Relaxed surfaces of BSi11TaNb11 (Amm2)

Miller indices refer to the conventional cell with roughly a = 7.3 Å, b = 10.4 Å, c = 9.3 Å. A slab's termination, or an adsorbate's site, needn't be the most stable one. Unless it was free, the lattice is the bulk crystal's, which may come from another functional.

A (231) slab (5 B, 55 Nb, 55 Si and 5 Ta atoms), relaxed in PBEsol with the first 36 atoms held:
120
Lattice="10.1359 0 0 3.7573 14.4061 0 0 0 25.5749" pbc="T T F"
Si 4.824 0.026 10.735
Nb 2.962 1.773 10.776
Si 10.523 2.523 10.757
Si 6.014 4.887 10.821
Si 11.726 7.387 10.829
B 7.262 9.594 10.798
Si 7.953 8.147 12.314
Si 1.099 0.919 12.398
Si 6.728 3.274 12.383
Si 2.264 5.681 12.363
Si 3.516 10.483 12.363
Si 9.233 12.878 12.383
Nb 8.692 1.594 12.505
Nb 9.925 6.415 12.532
Nb 5.469 8.776 12.537
Nb 11.183 11.2 12.521
Nb 6.731 13.568 12.522
Ta 4.167 3.868 12.56
Nb 7.93 10.695 12.888
Nb 5.37 1.145 12.965
Nb 3.593 13.105 13.035
Nb 1.251 3.422 13.132
Si 8.816 4.183 13.111
Nb 6.801 5.897 13.052
B 2.991 1.693 13.23
Si 4.31 6.531 13.167
Nb 2.448 8.278 13.208
Si 10.009 9.028 13.189
Si 5.501 11.393 13.252
Si 11.212 13.892 13.261
Si 3.683 0.246 14.746
Si 9.382 2.582 14.795
Si 4.962 4.977 14.815
Si 10.722 7.425 14.83
Si 6.214 9.779 14.815
Si 11.887 12.186 14.795
Si 3.867 14.187 7.327
Si 5.957 2.245 7.413
Si 1.338 4.557 7.357
Si 7.039 6.927 7.361
Si 2.628 9.378 7.375
Si 8.299 11.787 7.377
Nb 7.843 0.516 7.885
Nb 3.441 2.859 7.886
Ta 8.969 5.106 7.931
Nb 4.633 7.664 7.943
Nb 10.298 10.046 7.895
Nb 5.886 12.488 7.905
Si 2.171 0.7 8.031
Si 3.45 5.439 7.974
Si 9.137 7.791 7.955
Si 4.731 10.256 8.046
Si 10.413 12.677 7.964
Nb 10.268 2.419 8.247
Nb 4.723 0.031 8.254
B 7.822 3.001 8.26
Nb 6.017 4.729 8.305
Nb 11.662 7.187 8.283
Nb 12.919 12.011 8.272
Nb 7.274 9.606 8.392
Si 8.464 1.665 9.942
Si 9.732 6.426 9.938
Si 4.005 4.02 9.969
Si 5.372 8.854 10.003
Si 10.983 11.234 9.952
Si 6.538 13.649 9.957
Nb 5.977 2.273 10.109
Nb 1.543 4.696 10.082
Nb 7.245 7.072 10.097
Nb 2.823 9.491 10.098
Ta 8.427 11.763 10.134
Nb 4.063 14.314 10.1
Nb 8.49 4.21 10.473
Nb 4.103 6.61 10.535
Nb 9.659 9.036 10.468
Nb 11.064 13.809 10.548
Nb 5.465 11.368 10.617
Si 13.048 12.117 10.769
Nb 1.195 0.871 15.034
Nb 6.925 3.292 15.025
Nb 2.463 5.681 15.04
Nb 8.188 8.084 15.01
Ta 3.65 10.379 15.034
Nb 9.409 12.906 15.026
Nb 3.713 2.788 15.367
Nb 4.886 7.638 15.44
Nb 8.269 0.394 15.51
Nb 9.471 5.211 15.466
Nb 10.854 9.938 15.541
Si 8.297 10.644 15.545
Nb 6.286 12.419 15.478
Si 5.735 1.054 15.561
Si 6.97 5.881 15.622
Si 3.807 13.005 15.602
Si 1.256 3.435 15.675
B 2.504 8.204 15.653
Nb 3.836 0.275 17.278
Ta 9.426 2.572 17.324
Nb 5.055 5.081 17.306
Nb 10.757 7.517 17.313
Nb 6.327 9.903 17.299
Nb 12.012 12.329 17.307
Si 3.11 6.842 17.432
Si 1.841 1.986 17.625
Nb 6.438 2.196 17.641
Si 7.578 4.426 17.601
Si 8.834 9.254 17.58
Nb 3.146 9.379 17.584
Si 4.367 11.609 17.604
Si 10.172 14.075 17.64
Nb 1.959 4.612 17.692
Nb 7.647 7.031 17.678
Nb 8.891 11.86 17.65
Nb 4.255 14.239 17.688
B 8.332 0.521 17.847
Si 3.97 2.877 18.154
Si 9.67 5.3 18.214
Si 5.192 7.71 18.171
Si 6.452 12.53 18.208
Si 10.916 10.142 18.254

A (110) slab (4 B, 44 Nb, 44 Si and 4 Ta atoms), relaxed in PBEsol with the first 36 atoms held:
96
Lattice="9.3048 0 0 0 12.7139 0 0 0 26.9317" pbc="T T F"
Si 0.679 1.072 11.413
Nb 3.311 1.116 11.475
Si 5.331 7.503 11.516
Nb 7.963 7.459 11.455
Si 3.857 3.67 11.903
Nb 1.302 3.568 11.976
Nb 5.996 9.949 11.959
Si 8.599 9.891 12
Nb 7.98 12.353 12.283
Si 0.745 6.049 12.453
Si 5.397 12.424 12.478
Nb 3.328 6.209 12.584
Nb 5.963 2.176 12.965
Si 8.521 2.176 12.965
Ta 1.462 8.533 12.965
B 4.024 8.533 12.965
Nb 3.328 10.856 13.347
Si 5.397 4.641 13.453
Si 0.745 11.016 13.478
Nb 7.98 4.713 13.647
Si 8.599 7.174 13.931
Si 3.857 0.681 14.028
Nb 1.302 0.784 13.955
Nb 5.996 7.117 13.972
Si 5.331 9.562 14.414
Nb 3.311 3.235 14.456
Si 0.679 3.279 14.518
Nb 7.963 9.606 14.476
Si 8.509 12.161 14.905
Nb 1.343 5.725 14.961
Si 3.946 5.667 15.002
Nb 5.954 12.058 14.978
Nb 3.328 8.129 15.285
Si 5.397 1.826 15.454
Si 0.745 8.2 15.479
Nb 7.98 1.985 15.586
Si 5.368 0.299 7.472
Si 8.62 3.021 7.739
Nb 7.878 0.623 7.875
Si 3.946 9.084 7.977
Nb 6.088 2.934 8.188
Nb 1.455 9.511 8.234
Si 5.353 5.437 8.295
Si 0.614 11.863 8.314
Nb 3.241 11.769 8.627
Si 3.812 1.634 8.655
Nb 7.885 5.432 8.7
Si 8.668 7.917 8.708
Nb 1.239 1.542 9.055
Nb 6.057 7.919 9.149
Si 5.485 10.455 9.135
Si 0.805 4.086 9.197
Nb 3.353 4.042 9.53
Nb 8.043 10.438 9.592
Si 3.855 6.58 9.721
Ta 6.159 0.102 10.025
B 8.657 0.071 10.019
Nb 1.304 6.426 10.072
Nb 7.947 2.438 10.378
Si 5.336 2.515 10.494
Si 0.734 8.863 10.487
Nb 3.302 8.954 10.626
Nb 6.001 5.035 10.949
Nb 1.363 11.386 10.945
Si 4.01 11.379 10.924
Si 8.561 4.892 11.049
Si 3.919 10.679 15.891
Ta 6.127 4.265 15.995
B 8.701 4.298 15.982
Nb 1.339 10.651 15.982
Si 0.652 0.428 16.429
Nb 7.974 6.607 16.373
Si 5.387 6.796 16.44
Nb 3.263 0.4 16.478
Nb 5.959 9.249 16.841
Nb 1.37 2.81 16.913
Si 3.945 2.919 16.95
Si 8.496 9.046 17.255
Nb 7.985 11.6 17.323
Nb 3.379 5.349 17.408
Si 0.759 5.212 17.583
Nb 1.415 7.739 17.817
Si 5.413 11.586 17.82
Nb 5.894 1.368 17.863
Nb 7.944 3.851 18.186
Si 4.042 7.784 18.23
Nb 3.226 10.266 18.23
Si 8.493 1.268 18.293
Si 0.697 10.225 18.644
Nb 6.15 6.137 18.683
B 3.883 12.63 18.74
Ta 1.54 12.677 18.697
Si 5.331 3.776 18.79
Si 8.657 6.48 18.989
Nb 3.288 2.072 19.181
Si 0.768 2.551 19.488

A (120) slab (3 B, 33 Nb, 33 Si and 3 Ta atoms), relaxed in PBEsol with the first 24 atoms held:
72
Lattice="9.3048 0 0 -4.6524 9.0051 0 0 0 27.2696" pbc="T T F"
Si 5.397 6.553 11.688
Nb -1.324 6.747 11.759
Si -0.796 4.127 11.963
Nb 5.954 4.055 12.066
Si 5.331 1.514 12.367
Nb 7.963 1.576 12.41
Si 3.946 8.106 12.707
Nb 1.343 8.066 12.765
Si 0.745 5.559 13.101
Nb 3.328 5.691 13.26
Nb 1.311 3.072 13.463
Si 3.868 3.072 13.463
Nb 3.328 0.453 13.665
Si 0.745 0.585 13.824
Si -0.706 7.043 14.219
Nb -3.309 7.083 14.161
Nb -1.342 4.568 14.515
Si 5.331 4.63 14.559
Nb 5.954 2.089 14.859
Si -0.796 2.017 14.962
Nb 3.328 8.401 15.167
Si 0.745 8.596 15.237
Ta 1.462 6.084 15.582
B 4.024 6.084 15.582
Si 5.292 0.486 7.372
Si 3.968 7.028 7.645
Nb 7.83 0.501 7.664
Si 0.671 4.568 7.982
Nb 1.427 7.173 8.06
Si 3.847 2.15 8.183
Nb 3.212 4.684 8.366
Si -3.833 8.608 8.547
Nb 1.321 2.154 8.676
Si -0.821 6.125 8.984
Nb -1.3 8.701 9.076
Si 5.426 3.586 9.311
Nb 5.916 6.132 9.318
Nb -1.309 3.606 9.607
Nb 6.009 1.098 9.921
Si 8.613 1.051 9.947
Nb 3.285 7.557 10.267
Si 0.657 7.614 10.385
Nb 1.343 5.091 10.621
Si 3.898 4.971 10.766
Nb 3.333 2.384 10.882
Si 0.759 2.583 11.046
Ta 1.448 0.052 11.303
B 4.001 0.079 11.339
Si 0.755 3.57 15.913
Nb 3.339 3.766 16.025
Si 3.833 1.139 16.135
Nb 1.282 1.097 16.382
Si 5.323 7.536 16.562
Nb -1.383 7.607 16.656
Si -0.673 5.166 16.907
Nb 6.002 5.043 16.998
Si 5.316 2.558 17.369
Nb 7.926 2.599 17.384
Nb 5.906 0.027 17.616
Nb 3.381 6.436 17.846
Si 8.49 0.02 17.91
Nb 1.262 3.986 18.333
Si 0.863 6.558 18.383
Nb 3.234 1.479 18.56
Si 3.882 4.01 18.769
Nb -3.249 8.009 18.917
Si 0.642 1.573 19.107
Nb -1.348 5.377 19.264
Si -0.713 8.104 19.268
B -0.62 3.224 19.516
Ta 6.372 3.178 19.565
Si 5.383 5.616 19.614

A (001) slab (3 B, 33 Nb, 33 Si and 3 Ta atoms), relaxed in PBEsol with the first 24 atoms held:
72
Lattice="7.3649 0 0 0 10.3635 0 0 0 27.5499" pbc="T T F"
Si 1.778 5.182 12.102
Si 5.587 5.182 12.102
Si 1.857 1.727 12.168
Si 5.508 1.727 12.168
Si 1.857 8.636 12.168
Si 5.508 8.636 12.168
Nb 3.682 0 12.734
Nb 3.682 3.474 12.725
Nb 3.682 6.89 12.725
Nb 0 3.444 12.767
Nb 0 6.919 12.767
Ta 0 0 12.885
Nb 1.854 5.182 14.734
Nb 5.511 5.182 14.734
Nb 1.657 1.673 14.752
Nb 5.708 1.673 14.752
Nb 1.657 8.69 14.752
Nb 5.708 8.69 14.752
Si 3.682 0 15.292
Si 3.682 3.348 15.28
Si 3.682 7.015 15.28
B 0 0 15.448
Si 0 3.515 15.37
Si 0 6.848 15.37
Si 1.836 0 7.459
Si 5.529 0 7.459
Si 1.829 3.483 7.47
Si 5.536 3.483 7.47
Si 1.829 6.881 7.47
Si 5.536 6.881 7.47
Nb 0 1.742 8.134
Nb 3.682 1.743 8.094
Nb 3.682 5.182 8.127
Nb 0 8.621 8.134
Nb 3.682 8.621 8.094
Ta 0 5.182 8.324
Nb 1.857 0 10.081
Nb 5.508 0 10.081
Nb 1.656 3.517 10.094
Nb 5.709 3.517 10.094
Nb 1.656 6.846 10.094
Nb 5.709 6.846 10.094
Si 3.682 1.837 10.612
Si 3.682 5.182 10.636
Si 3.682 8.526 10.612
Si 0 1.664 10.708
Si 0 8.699 10.708
B 0 5.182 10.805
Si 1.77 0 16.768
Si 5.595 0 16.768
Si 1.859 3.443 16.829
Si 5.506 3.443 16.829
Si 1.859 6.921 16.829
Si 5.506 6.921 16.829
Nb 0 1.74 17.432
Nb 3.682 1.691 17.394
Ta 0 5.182 17.42
Nb 3.682 5.182 17.421
Nb 0 8.624 17.432
Nb 3.682 8.673 17.394
Nb 1.879 0 19.371
Nb 5.486 0 19.371
Nb 1.724 3.544 19.398
Nb 5.641 3.544 19.398
Nb 1.724 6.819 19.398
Nb 5.641 6.819 19.398
B 0 5.182 19.666
Si 3.682 1.794 19.982
Si 3.682 8.57 19.982
Si 0 1.739 20.063
Si 3.682 5.182 20.071
Si 0 8.625 20.063
